Relaxed structures: P4/mmm TiAl(001) on P63/mmc PtSb(10-10)

6 cells of TiAl(001) on 2 of PtSb(10-10), with [100] along [0001]; the film is strained by −1.2% and −1.6% in the plane and +1.7% along its normal. The learned potential PET-MAD placed the film on the substrate, for up to three pairs of terminations. DFT then relaxed up to 6 Å on each side of the interface, with the rest of the substrate held and the rest of the film rigid, and the same atoms of each slab alone.

The interface (18 Al, 16 Pt, 16 Sb and 18 Ti atoms), relaxed in r2SCAN+rVV10:
68
Lattice="0 5.5203 0 -8.3199 0 0 0 0 38.4" pbc="T T F"
Sb -4.16 1.378 6.845
Sb 0 1.378 6.845
Pt -6.246 0.005 8.06
Pt -2.086 0.005 8.06
Pt -6.242 2.747 8.058
Pt -2.082 2.747 8.058
Sb -4.161 4.137 9.101
Sb -0.002 4.137 9.101
Sb -6.24 1.378 10.385
Sb -2.08 1.378 10.385
Pt -4.16 2.765 11.549
Pt 0 2.765 11.549
Pt -4.161 5.516 11.545
Pt -0.001 5.516 11.545
Sb -6.24 4.14 12.734
Sb -2.08 4.14 12.734
Sb -4.16 1.38 13.935
Sb 0 1.38 13.935
Pt -5.902 5.172 15.175
Pt -2.42 5.17 15.176
Pt -6.289 2.412 15.304
Pt -2.032 2.411 15.304
Sb -0.001 4.349 16.075
Sb -4.161 3.621 16.607
Sb -6.055 0.838 17.581
Sb -2.27 0.837 17.582
Pt -0.002 2.324 17.598
Pt -0.004 5.5 18.976
Sb -6.745 3.437 19.418
Sb -1.581 3.437 19.418
Pt -4.163 3.703 19.47
Pt -4.163 0.942 19.616
Ti -0.003 2.024 21.424
Ti -0.004 4.834 21.523
Ti -5.524 5.056 21.485
Ti -2.803 5.056 21.485
Ti -5.522 2.227 21.556
Ti -2.804 2.227 21.556
Al -6.941 0.795 23.498
Al -4.164 0.833 23.531
Al -1.387 0.795 23.498
Al -6.939 3.551 23.504
Al -4.163 3.618 23.52
Al -1.389 3.551 23.505
Ti -0.004 4.936 25.546
Ti -5.561 2.197 25.555
Ti -2.767 2.197 25.555
Ti -0.004 2.174 25.557
Ti -5.554 4.958 25.565
Ti -2.773 4.958 25.565
Al -6.937 0.81 27.592
Al -4.164 0.81 27.592
Al -1.39 0.81 27.592
Al -6.937 3.57 27.592
Al -4.164 3.57 27.592
Al -1.39 3.57 27.592
Ti -5.551 2.19 29.665
Ti -2.777 2.19 29.665
Ti -0.004 2.19 29.665
Ti -5.551 4.95 29.665
Ti -2.777 4.95 29.665
Ti -0.004 4.95 29.665
Al -6.939 0.81 31.625
Al -4.166 0.81 31.625
Al -1.392 0.81 31.625
Al -6.939 3.57 31.625
Al -4.166 3.57 31.625
Al -1.392 3.57 31.625

The strained slab of P4/mmm TiAl(001) alone (18 Al and 18 Ti atoms), relaxed in r2SCAN+rVV10:
36
Lattice="0 5.5203 0 -8.3199 0 0 0 0 24" pbc="T T F"
Ti -5.552 2.191 6.909
Ti -2.779 2.191 6.909
Ti -0.005 2.191 6.909
Ti -5.552 4.951 6.909
Ti -2.779 4.951 6.909
Ti -0.005 4.951 6.909
Al -6.939 0.81 8.889
Al -4.165 0.81 8.889
Al -1.392 0.81 8.889
Al -6.939 3.571 8.889
Al -4.165 3.571 8.889
Al -1.392 3.571 8.889
Ti -5.552 2.191 10.975
Ti -2.779 2.191 10.975
Ti -0.005 2.191 10.975
Ti -5.552 4.951 10.975
Ti -2.779 4.951 10.975
Ti -0.005 4.951 10.975
Al -6.939 0.811 13.007
Al -4.165 0.811 13.007
Al -1.392 0.811 13.007
Al -6.939 3.571 13.007
Al -4.165 3.571 13.007
Al -1.392 3.571 13.007
Ti -5.552 2.191 15.08
Ti -2.779 2.191 15.08
Ti -0.006 2.191 15.08
Ti -5.552 4.951 15.08
Ti -2.779 4.951 15.08
Ti -0.006 4.951 15.08
Al -6.941 0.811 17.04
Al -4.168 0.811 17.04
Al -1.394 0.811 17.04
Al -6.941 3.571 17.04
Al -4.168 3.571 17.04
Al -1.394 3.571 17.04

The interface (18 Al, 16 Pt, 16 Sb and 18 Ti atoms), relaxed in r2SCAN+rVV10:
68
Lattice="0 5.5203 0 -8.3199 0 0 0 0 38.4" pbc="T T F"
Sb -4.16 1.378 6.662
Sb 0 1.378 6.662
Pt -6.246 0.005 7.877
Pt -2.086 0.005 7.877
Pt -6.242 2.747 7.875
Pt -2.082 2.747 7.875
Sb -4.161 4.137 8.918
Sb -0.002 4.137 8.918
Sb -6.24 1.378 10.202
Sb -2.08 1.378 10.202
Pt -4.16 2.765 11.365
Pt 0 2.765 11.365
Pt -4.161 5.516 11.362
Pt -0.001 5.516 11.362
Sb -6.24 4.14 12.551
Sb -2.08 4.14 12.551
Sb -4.16 1.38 13.752
Sb 0 1.38 13.752
Pt -6.228 0.002 14.832
Pt -2.092 0.002 14.832
Pt -6.201 2.737 15.113
Pt -2.119 2.737 15.114
Sb 0 4.184 16.013
Sb -4.16 4.236 16.115
Sb -6.175 1.399 17.487
Sb -2.148 1.4 17.487
Pt -0.001 0.022 18.233
Pt -4.162 5.277 18.577
Sb -6.435 3.941 19.252
Sb -1.888 3.942 19.252
Pt -4.161 2.377 19.39
Pt -0.004 1.801 20.252
Al -4.163 0.555 21.344
Al -6.93 0.359 21.657
Al -1.397 0.359 21.656
Al -4.164 3.241 21.67
Al -6.948 3.179 21.795
Al -1.379 3.179 21.796
Ti -5.524 4.609 23.615
Ti -2.803 4.609 23.615
Ti -5.527 1.814 23.67
Ti -2.8 1.814 23.67
Ti -0.004 1.776 23.699
Ti -0.004 4.572 23.743
Al -6.922 0.437 25.749
Al -4.164 0.439 25.744
Al -1.406 0.437 25.749
Al -6.921 3.194 25.741
Al -4.164 3.214 25.738
Al -1.407 3.193 25.741
Ti -5.55 1.819 27.787
Ti -2.777 1.819 27.787
Ti -0.004 1.819 27.787
Ti -5.55 4.579 27.787
Ti -2.777 4.579 27.787
Ti -0.004 4.579 27.787
Al -6.937 0.441 29.831
Al -4.164 0.441 29.831
Al -1.391 0.441 29.831
Al -6.937 3.202 29.831
Al -4.164 3.202 29.831
Al -1.391 3.202 29.831
Ti -5.554 1.817 31.788
Ti -2.781 1.817 31.788
Ti -0.007 1.817 31.788
Ti -5.554 4.578 31.788
Ti -2.781 4.578 31.788
Ti -0.007 4.578 31.788

The strained slab of P4/mmm TiAl(001) alone (18 Al and 18 Ti atoms), relaxed in r2SCAN+rVV10:
36
Lattice="0 5.5203 0 -8.3199 0 0 0 0 24" pbc="T T F"
Al -6.937 0.461 6.983
Al -4.164 0.461 6.983
Al -1.39 0.461 6.983
Al -6.937 3.221 6.983
Al -4.164 3.221 6.983
Al -1.39 3.221 6.983
Ti -5.55 1.841 8.913
Ti -2.777 1.841 8.913
Ti -0.004 1.841 8.913
Ti -5.55 4.601 8.913
Ti -2.777 4.601 8.913
Ti -0.004 4.601 8.913
Al -6.936 0.461 11.002
Al -4.163 0.461 11.002
Al -1.39 0.461 11.002
Al -6.936 3.221 11.002
Al -4.163 3.221 11.002
Al -1.39 3.221 11.002
Ti -5.549 1.841 13.04
Ti -2.776 1.841 13.04
Ti -0.003 1.841 13.04
Ti -5.549 4.601 13.04
Ti -2.776 4.601 13.04
Ti -0.003 4.601 13.04
Al -6.936 0.463 15.084
Al -4.163 0.463 15.084
Al -1.39 0.463 15.084
Al -6.936 3.223 15.084
Al -4.163 3.223 15.084
Al -1.39 3.223 15.084
Ti -5.553 1.839 17.041
Ti -2.78 1.839 17.041
Ti -0.007 1.839 17.041
Ti -5.553 4.599 17.041
Ti -2.78 4.599 17.041
Ti -0.007 4.599 17.041
